Relaxed structures from a DFT study of these cases:
- Mg on Al's site in Al3Sc (Pm-3m)
- Mg on Sc's site in Al3Sc (Pm-3m)

They can include metastable forms and reference structures, such as a clean host or a free molecule. Learned potentials proposed many of the starting structures, and made any amorphous part.

A periodic cell (Al162MgSc53), relaxed in r2SCAN:
216
Lattice="12.2612 0 12.2612 0 12.2612 12.2612 -12.2612 0 12.2612" pbc="T T T"
Mg 0 0 0
Al -2.04 0 2.04
Al 2.04 0 2.04
Al 0 2.04 2.04
Sc -4.092 0 4.092
Sc 0 0 4.095
Sc 4.092 0 4.092
Al -2.039 2.039 4.087
Al 2.039 2.039 4.087
Sc 0 4.092 4.092
Al -6.131 0 6.131
Al -2.044 0 6.13
Al 2.044 0 6.13
Al 6.131 0 6.131
Al -4.087 2.045 6.132
Al 0 2.044 6.13
Al 4.087 2.045 6.132
Al -2.045 4.087 6.132
Al 2.045 4.087 6.132
Al 0 6.131 6.131
Sc -8.17 0 8.17
Sc -4.087 0 8.174
Sc 0 0 8.173
Sc 4.087 0 8.174
Sc 8.17 0 8.17
Al -6.13 2.045 8.174
Al -2.044 2.044 8.174
Al 2.044 2.044 8.174
Al 6.13 2.045 8.174
Sc 0 4.087 8.174
Al -2.045 6.13 8.174
Al 2.045 6.13 8.174
Sc 0 8.17 8.17
Al -10.221 0 10.221
Al -6.131 0 10.217
Al -2.044 0 10.217
Al 2.044 0 10.217
Al 6.131 0 10.217
Al 10.221 0 10.221
Al -8.174 2.039 10.222
Al -4.087 2.044 10.217
Al 0 2.044 10.217
Al 4.087 2.044 10.217
Al 8.174 2.039 10.222
Al -6.13 4.087 10.216
Al -2.044 4.087 10.217
Al 2.044 4.087 10.217
Al 6.13 4.087 10.216
Al -4.087 6.13 10.216
Al 0 6.131 10.217
Al 4.087 6.13 10.216
Al -2.039 8.174 10.222
Al 2.039 8.174 10.222
Al 0 10.221 10.221
Sc -8.166 0 12.261
Sc -4.088 0 12.261
Sc 0 0 12.261
Sc 4.088 0 12.261
Sc 8.166 0 12.261
Al -10.221 2.04 12.261
Al -6.131 2.044 12.261
Al -2.044 2.044 12.261
Al 2.044 2.044 12.261
Al 6.131 2.044 12.261
Al 10.221 2.04 12.261
Sc -8.17 4.092 12.261
Sc -4.087 4.087 12.261
Sc 0 4.088 12.261
Sc 4.087 4.087 12.261
Sc 8.17 4.092 12.261
Al -6.131 6.131 12.261
Al -2.044 6.131 12.261
Al 2.044 6.131 12.261
Al 6.131 6.131 12.261
Sc -4.092 8.17 12.261
Sc 0 8.166 12.261
Sc 4.092 8.17 12.261
Al -2.04 10.221 12.261
Al 2.04 10.221 12.261
Al -6.131 0 14.306
Al -2.044 0 14.305
Al 2.044 0 14.305
Al 6.131 0 14.306
Al -8.174 2.039 14.3
Al -4.087 2.044 14.306
Al 0 2.044 14.305
Al 4.087 2.044 14.306
Al 8.174 2.039 14.3
Al -6.13 4.087 14.306
Al -2.044 4.087 14.306
Al 2.044 4.087 14.306
Al 6.13 4.087 14.306
Al -8.174 6.132 14.306
Al -4.087 6.13 14.306
Al 0 6.131 14.306
Al 4.087 6.13 14.306
Al 8.174 6.132 14.306
Al -6.132 8.174 14.306
Al -2.039 8.174 14.3
Al 2.039 8.174 14.3
Al 6.132 8.174 14.306
Al 0 10.221 14.301
Sc -4.087 0 16.349
Sc 0 0 16.349
Sc 4.087 0 16.349
Al -6.13 2.045 16.348
Al -2.044 2.044 16.348
Al 2.044 2.044 16.348
Al 6.13 2.045 16.348
Sc -8.18 4.082 16.343
Sc -4.088 4.088 16.349
Sc 0 4.087 16.349
Sc 4.088 4.088 16.349
Sc 8.18 4.082 16.343
Al -10.216 6.132 16.348
Al -6.131 6.131 16.347
Al -2.045 6.13 16.348
Al 2.045 6.13 16.348
Al 6.131 6.131 16.347
Al 10.216 6.132 16.348
Sc -8.173 8.173 16.349
Sc -4.082 8.18 16.343
Sc 4.082 8.18 16.343
Sc 8.173 8.173 16.349
Al -6.132 10.216 16.348
Al -2.039 10.222 16.348
Al 2.039 10.222 16.348
Al 6.132 10.216 16.348
Sc 0 8.17 16.353
Al -2.044 0 18.392
Al 2.044 0 18.392
Al -4.087 2.045 18.391
Al 0 2.044 18.392
Al 4.087 2.045 18.391
Al -6.131 4.086 18.392
Al -2.045 4.087 18.391
Al 2.045 4.087 18.391
Al 6.131 4.086 18.392
Al -8.175 6.131 18.392
Al -4.086 6.131 18.392
Al 0 6.131 18.392
Al 4.086 6.131 18.392
Al 8.175 6.131 18.392
Al -10.216 8.174 18.391
Al -6.131 8.175 18.392
Al -2.045 8.174 18.393
Al 2.045 8.174 18.393
Al 6.131 8.175 18.392
Al 10.216 8.174 18.391
Al -8.174 10.216 18.391
Al -4.087 10.216 18.393
Al 0 10.217 18.391
Al 4.087 10.216 18.393
Al 8.174 10.216 18.391
Sc 0 0 20.427
Al -2.039 2.039 20.435
Al 2.039 2.039 20.435
Sc -8.173 4.088 20.434
Sc -4.082 4.082 20.441
Sc 0 4.092 20.431
Sc 4.082 4.082 20.441
Sc 8.173 4.088 20.434
Al -6.131 6.131 20.436
Al -2.045 6.132 20.436
Al 2.045 6.132 20.436
Al 6.131 6.131 20.436
Sc -8.18 8.18 20.441
Sc -4.088 8.173 20.434
Sc 0 8.174 20.435
Sc 4.088 8.173 20.434
Sc 8.18 8.18 20.441
Al -6.13 10.216 20.436
Al -2.044 10.217 20.435
Al 2.044 10.217 20.435
Al 6.13 10.216 20.436
Al 0 2.04 22.483
Al -2.039 4.087 22.483
Al 2.039 4.087 22.483
Al -4.087 6.132 22.478
Al 0 6.13 22.478
Al 4.087 6.132 22.478
Al -6.13 8.174 22.478
Al -2.044 8.174 22.478
Al 2.044 8.174 22.478
Al 6.13 8.174 22.478
Al -8.174 10.222 22.483
Al -4.087 10.217 22.478
Al 0 10.217 22.478
Al 4.087 10.217 22.478
Al 8.174 10.222 22.483
Sc 0 4.095 24.522
Al -2.044 6.13 24.522
Al 2.044 6.13 24.522
Sc -4.087 8.174 24.522
Sc 0 8.173 24.522
Sc 4.087 8.174 24.522
Al -6.131 10.217 24.522
Al -2.044 10.217 24.522
Al 2.044 10.217 24.522
Al 6.131 10.217 24.522
Al -2.039 4.087 26.562
Al 2.039 4.087 26.562
Al 0 6.13 26.567
Al -2.044 8.174 26.567
Al 2.044 8.174 26.567
Al -8.174 10.222 26.562
Al -4.087 10.217 26.567
Al 0 10.217 26.566
Al 4.087 10.217 26.567
Al 8.174 10.222 26.562
Sc 0 8.174 28.61
Al -2.044 10.217 28.61
Al 2.044 10.217 28.61
Al 0 10.217 30.653
Al -2.039 10.222 32.696
Al 2.039 10.222 32.696

A periodic cell (Al161MgSc54), relaxed in r2SCAN:
216
Lattice="12.2612 0 12.2612 0 12.2612 12.2612 -12.2612 0 12.2612" pbc="T T T"
Mg 0 2.044 2.044
Al -2.049 2.044 4.107
Al 2.049 2.044 4.107
Sc 0 4.122 4.122
Al -6.132 0 6.13
Al 6.132 0 6.13
Al -4.088 2.044 6.132
Al 0 2.044 6.127
Al 4.088 2.044 6.132
Al -2.049 4.09 6.137
Al 2.049 4.09 6.137
Al 0 6.141 6.141
Sc -8.173 -0.001 8.172
Sc -4.089 -0.001 8.176
Sc 0 0.001 8.174
Sc 4.089 -0.001 8.176
Sc 8.173 -0.001 8.172
Al -6.131 2.044 8.174
Al -2.045 2.044 8.177
Al 2.045 2.044 8.177
Al 6.131 2.044 8.174
Sc -4.089 4.088 8.176
Sc 0 4.087 8.174
Sc 4.089 4.088 8.176
Al -2.045 6.132 8.178
Al 2.045 6.132 8.178
Sc 0 8.174 8.174
Al -6.129 0 10.218
Al -2.043 0 10.218
Al 2.043 0 10.218
Al 6.129 0 10.218
Al -8.173 2.044 10.216
Al -4.086 2.044 10.219
Al 0 2.044 10.218
Al 4.086 2.044 10.219
Al 8.173 2.044 10.216
Al -6.129 4.087 10.218
Al -2.043 4.087 10.218
Al 2.043 4.087 10.218
Al 6.129 4.087 10.218
Al -4.086 6.13 10.218
Al 0 6.129 10.219
Al 4.086 6.13 10.218
Al -2.045 8.171 10.216
Al 2.045 8.171 10.216
Al 0 10.207 10.207
Sc 0 12.226 12.226
Sc -4.085 0 12.261
Sc 0 0 12.262
Sc 4.085 0 12.261
Al -6.127 2.044 12.263
Al -2.043 2.044 12.262
Al 2.043 2.044 12.262
Al 6.127 2.044 12.263
Sc -8.168 4.089 12.259
Sc -4.085 4.087 12.261
Sc 0 4.087 12.262
Sc 4.085 4.087 12.261
Sc 8.168 4.089 12.259
Al -6.129 6.13 12.261
Al -2.043 6.13 12.262
Al 2.043 6.13 12.262
Al 6.129 6.13 12.261
Sc -4.089 8.172 12.261
Sc 0 8.175 12.262
Sc 4.089 8.172 12.261
Al -2.049 10.211 12.259
Al 2.049 10.211 12.259
Al -6.127 0.002 14.305
Al -2.043 0 14.305
Al 2.043 0 14.305
Al 6.127 0.002 14.305
Al -8.169 2.044 14.305
Al -4.085 2.044 14.305
Al 0 2.044 14.305
Al 4.085 2.044 14.305
Al 8.169 2.044 14.305
Al -6.127 4.085 14.305
Al -2.043 4.087 14.305
Al 2.043 4.087 14.305
Al 6.127 4.085 14.305
Al -8.173 6.132 14.305
Al -4.086 6.13 14.305
Al 0 6.13 14.305
Al 4.086 6.13 14.305
Al 8.173 6.132 14.305
Al -6.131 8.174 14.305
Al -2.045 8.171 14.305
Al 2.045 8.171 14.305
Al 6.131 8.174 14.305
Al -4.088 10.216 14.305
Al 0 10.221 14.305
Al 4.088 10.216 14.305
Al -2.049 12.241 14.305
Al 2.049 12.241 14.305
Sc -4.085 0 16.349
Sc 0 0 16.348
Sc 4.085 0 16.349
Al -6.127 2.044 16.347
Al -2.043 2.044 16.348
Al 2.043 2.044 16.348
Al 6.127 2.044 16.347
Sc -4.085 4.087 16.349
Sc 0 4.087 16.348
Sc 4.085 4.087 16.349
Al -6.129 6.13 16.348
Al -2.043 6.13 16.348
Al 2.043 6.13 16.348
Al 6.129 6.13 16.348
Sc -8.173 8.176 16.349
Sc -4.089 8.172 16.349
Sc 0 8.175 16.348
Sc 4.089 8.172 16.349
Sc 8.173 8.176 16.349
Al -6.132 10.218 16.348
Al 6.132 10.218 16.348
Sc -8.168 4.089 16.35
Sc 8.168 4.089 16.35
Al -10.212 6.137 16.351
Al 10.212 6.137 16.351
Al -2.049 10.211 16.351
Al 2.049 10.211 16.351
Sc 0 12.226 16.384
Sc -4.093 12.259 16.35
Sc 4.093 12.259 16.35
Al -2.043 0 18.391
Al 2.043 0 18.391
Al -4.086 2.044 18.391
Al 0 2.044 18.391
Al 4.086 2.044 18.391
Al -6.129 4.087 18.391
Al -2.043 4.087 18.391
Al 2.043 4.087 18.391
Al 6.129 4.087 18.391
Al -8.172 6.132 18.393
Al -4.086 6.13 18.392
Al 0 6.129 18.39
Al 4.086 6.13 18.392
Al 8.172 6.132 18.393
Al -10.217 8.178 18.393
Al -6.131 8.174 18.392
Al -2.045 8.171 18.393
Al 2.045 8.171 18.393
Al 6.131 8.174 18.392
Al 10.217 8.178 18.393
Al -8.175 10.218 18.392
Al -4.09 10.217 18.393
Al 0 10.207 18.402
Al 4.09 10.217 18.393
Al 8.175 10.218 18.392
Al -2.049 12.259 18.398
Al 2.049 12.259 18.398
Sc 0 0.001 20.436
Al -2.045 2.044 20.432
Al 2.045 2.044 20.432
Sc -4.089 4.088 20.433
Sc 0 4.087 20.436
Sc 4.089 4.088 20.433
Al -6.131 6.131 20.435
Al -2.045 6.132 20.432
Al 2.045 6.132 20.432
Al 6.131 6.131 20.435
Sc -8.172 8.174 20.435
Sc -4.089 8.174 20.435
Sc 0 8.174 20.435
Sc 4.089 8.174 20.435
Sc 8.172 8.174 20.435
Al -10.217 10.216 20.432
Al -6.131 10.217 20.435
Al -2.045 10.216 20.439
Al 2.045 10.216 20.439
Al 6.131 10.217 20.435
Al 10.217 10.216 20.432
Al 0 2.044 22.482
Al -2.049 4.09 22.472
Al 2.049 4.09 22.472
Al -4.09 6.132 22.478
Al 0 6.141 22.469
Al 4.09 6.132 22.478
Al -6.131 8.174 22.479
Al -2.045 8.178 22.478
Al 2.045 8.178 22.478
Al 6.131 8.174 22.479
Al -8.172 10.217 22.478
Al -4.086 10.218 22.479
Al 0 10.219 22.48
Al 4.086 10.218 22.479
Al 8.172 10.217 22.478
Al -10.212 12.259 22.472
Al 10.212 12.259 22.472
Al -2.049 2.044 24.502
Al 2.049 2.044 24.502
Sc 0 4.122 24.487
Al -2.049 6.137 24.52
Al 2.049 6.137 24.52
Sc -4.089 8.176 24.522
Sc 0 8.174 24.523
Sc 4.089 8.176 24.522
Al -6.129 10.218 24.523
Al -2.043 10.218 24.523
Al 2.043 10.218 24.523
Al 6.129 10.218 24.523
Sc -8.168 12.259 24.521
Sc 8.168 12.259 24.521
Al -2.049 4.107 26.566
Al 2.049 4.107 26.566
Al 0 6.127 26.566
Al -2.045 8.177 26.566
Al 2.045 8.177 26.566
Al -4.086 10.219 26.566
Al 0 10.218 26.566
Al 4.086 10.219 26.566
Sc 0 8.174 28.609
Al -2.043 10.218 28.609
Al 2.043 10.218 28.609
Al 0 10.219 30.652
